Relaxed surfaces of Ba3BeO4 (R-3c)

Miller indices refer to the conventional cell with roughly a = 7.5 Å, c = 16.6 Å. A slab's termination, or an adsorbate's site, needn't be the most stable one. Unless it was free, the lattice is the bulk crystal's, which may come from another functional.

A (10-14) slab (18 Ba, 6 Be and 24 O atoms), relaxed in r2SCAN:
48
Lattice="7.695 0 0 0 10.444 0 0 0 25.6362" pbc="T T F"
Ba 2.506 3.97 8.132
Ba 5.189 9.192 8.132
O 4.697 2.853 8.817
O 2.998 8.075 8.817
O 0.278 4.347 9.3
O 7.417 9.569 9.3
Be 3.874 1.7 9.417
Ba 7.039 1.73 9.387
Be 3.821 6.922 9.417
Ba 0.656 6.952 9.387
O 2.317 1.865 9.496
O 5.378 7.087 9.496
O 4.582 0.429 9.976
O 3.113 5.651 9.976
Ba 5.534 4.674 10.535
Ba 2.161 9.896 10.535
Ba 1.599 3.599 11.526
Ba 6.096 8.821 11.526
O 6.882 2.336 11.98
O 0.813 7.558 11.98
O 1.534 1.268 12.818
Ba 4.488 1.268 12.818
Be 7.671 1.268 12.818
O 3.848 3.879 12.818
Be 0.024 6.49 12.818
Ba 3.207 6.49 12.818
O 6.161 6.49 12.818
O 3.848 9.101 12.818
O 6.882 0.201 13.656
O 0.813 5.423 13.656
Ba 6.096 4.159 14.11
Ba 1.599 9.381 14.11
Ba 2.161 3.084 15.101
Ba 5.534 8.306 15.101
O 4.582 2.107 15.66
O 3.113 7.329 15.66
O 2.317 0.672 16.141
O 5.378 5.894 16.141
Be 3.874 0.837 16.219
Ba 7.039 0.807 16.249
Ba 0.656 6.029 16.249
Be 3.821 6.059 16.219
O 7.417 3.411 16.336
O 0.278 8.633 16.336
O 2.998 4.906 16.819
O 4.697 10.128 16.819
Ba 5.189 3.788 17.505
Ba 2.506 9.01 17.505

A (0001) slab (24 Ba, 8 Be and 32 O atoms), relaxed in r2SCAN:
64
Lattice="7.695 0 0 0 13.3281 0 0 0 26.7774" pbc="T T F"
O 7.676 0.006 8.437
Ba 5.389 0.225 9.21
Ba 1.344 1.838 9.197
Ba 0.791 11.197 9.154
Ba 4.636 4.383 9.323
Be 0.016 4.643 9.344
O 6.902 5.995 9.298
O 3.093 9.483 9.341
O 1.592 4.64 9.351
Ba 1.533 7.216 9.351
Ba 5.461 8.352 9.376
Be 3.867 10.857 9.426
O 5.435 10.866 9.491
O 6.921 3.321 9.581
O 3.103 12.185 9.641
O 3.886 2.273 10.453
O 7.679 8.835 10.612
O 4.583 5.323 11.786
O 0.793 1.356 11.907
Ba 2.227 3.952 11.942
O 2.25 6.71 11.939
Be 3.814 6.682 11.926
Be 0.011 13.322 11.939
O 6.131 13.32 11.912
Ba 3.105 0.01 11.966
Ba 6.134 2.638 12.014
O 4.637 8.018 11.989
Ba 2.295 9.446 11.989
Ba 6.181 10.663 12.03
Ba 6.954 6.63 12.067
O 0.779 11.96 12.081
O 7.679 4.435 13.368
O 3.863 11.115 13.41
O 3.068 3.589 14.696
Ba 5.361 4.887 14.748
Ba 4.589 8.919 14.71
Ba 0.743 2.211 14.811
Be 3.836 2.227 14.839
Ba 1.553 6.103 14.788
O 6.906 7.531 14.788
O 1.597 8.84 14.838
Ba 1.62 11.598 14.835
Ba 5.408 12.911 14.763
O 3.054 0.866 14.871
O 5.412 2.229 14.865
Be 0.033 8.867 14.851
O 6.96 10.227 14.992
O 3.864 6.715 16.166
O 7.657 13.277 16.324
O 0.745 3.364 17.137
O 4.622 12.229 17.196
O 6.107 4.683 17.286
Be 7.675 4.692 17.351
O 0.755 6.067 17.437
Ba 6.082 7.198 17.401
Ba 2.315 8.333 17.426
O 2.256 10.91 17.426
Be 3.831 10.907 17.434
O 4.641 9.554 17.479
Ba 6.906 11.166 17.454
Ba 2.504 0.384 17.58
Ba 6.154 1.996 17.568
Ba 3.056 4.352 17.623
O 3.867 2.215 18.34

A (11-26) slab (30 Ba, 10 Be and 40 O atoms), relaxed in r2SCAN:
80
Lattice="10.444 0 0 4.7744 12.0621 0 0 0 27.8814" pbc="T T F"
O 9.037 7.394 8.367
O 7.739 9.801 8.56
Be 8.973 8.91 8.651
Ba 1.791 3.257 8.914
Ba 9.139 11.921 9.074
Ba 11.254 7.173 9.34
O 10.217 9.539 9.434
O 1.266 0.857 9.509
Ba 7.229 6.279 9.491
O 6.662 0.587 9.693
Ba 9.072 1.528 9.731
O 8.016 3.854 10.09
O 2.828 5.43 10.097
Ba 6.053 10.385 10.093
O 3.76 2.911 10.294
Be 3.888 4.433 10.662
Be 9.303 4.438 10.683
O 10.561 3.532 10.864
Ba 12.022 10.657 11.116
O 9.3 5.927 11.152
Ba 6.145 2.498 11.376
O 6.572 7.978 11.518
O 4.969 4.896 11.687
Ba 4.033 7.303 11.672
O 11.844 8.004 11.752
O 8.072 11.153 11.84
Ba 2.128 1.522 11.931
Ba 9.189 8.672 11.87
O 8.68 0.647 12.198
O 14.424 10.163 12.34
Ba 11.559 5.433 12.456
Be 9.201 11.691 12.811
Be 14.479 11.675 12.75
Ba 7.393 5.805 13.156
O 4.385 1.103 13.323
O 10.369 10.745 13.275
Ba 9.618 2.602 13.711
Ba 6.278 9.736 13.684
O 0.362 0.092 13.754
O 1.79 3.296 13.941
O 7.012 3.296 13.941
O 3.218 6.501 14.128
Ba 4.407 3.99 14.17
Ba 12.522 8.918 14.197
O 9.639 5.489 14.558
O 8.43 7.909 14.606
Ba 6.632 0.787 14.726
Be 4.32 6.979 15.131
Be 9.598 6.963 15.07
Ba 2.466 1.16 15.426
O 4.375 8.491 15.541
O 5.344 5.945 15.683
Ba 11.896 5.07 15.951
O 10.727 7.502 16.041
Ba 9.61 9.982 16.011
O 6.955 10.65 16.129
O 9.056 1.697 16.195
Ba 14.766 11.352 16.209
O 12.227 10.676 16.363
Ba 7.88 4.094 16.506
O 4.724 0.665 16.73
Ba 6.777 7.997 16.766
O 3.464 3.061 17.018
Be 4.722 2.154 17.198
Be 10.137 2.159 17.219
O 10.265 3.682 17.587
O 0.753 1.162 17.784
O 6.009 2.738 17.791
Ba 12.746 8.269 17.789
Ba 4.953 5.064 18.15
O 7.363 6.005 18.188
Ba 6.795 0.313 18.391
O 2.315 5.736 18.373
O 8.582 9.116 18.447
Ba 7.545 11.481 18.541
Ba 9.66 6.733 18.808
Ba 1.79 3.335 18.967
Be 9.826 9.744 19.23
O 11.061 8.854 19.322
O 9.762 11.26 19.515
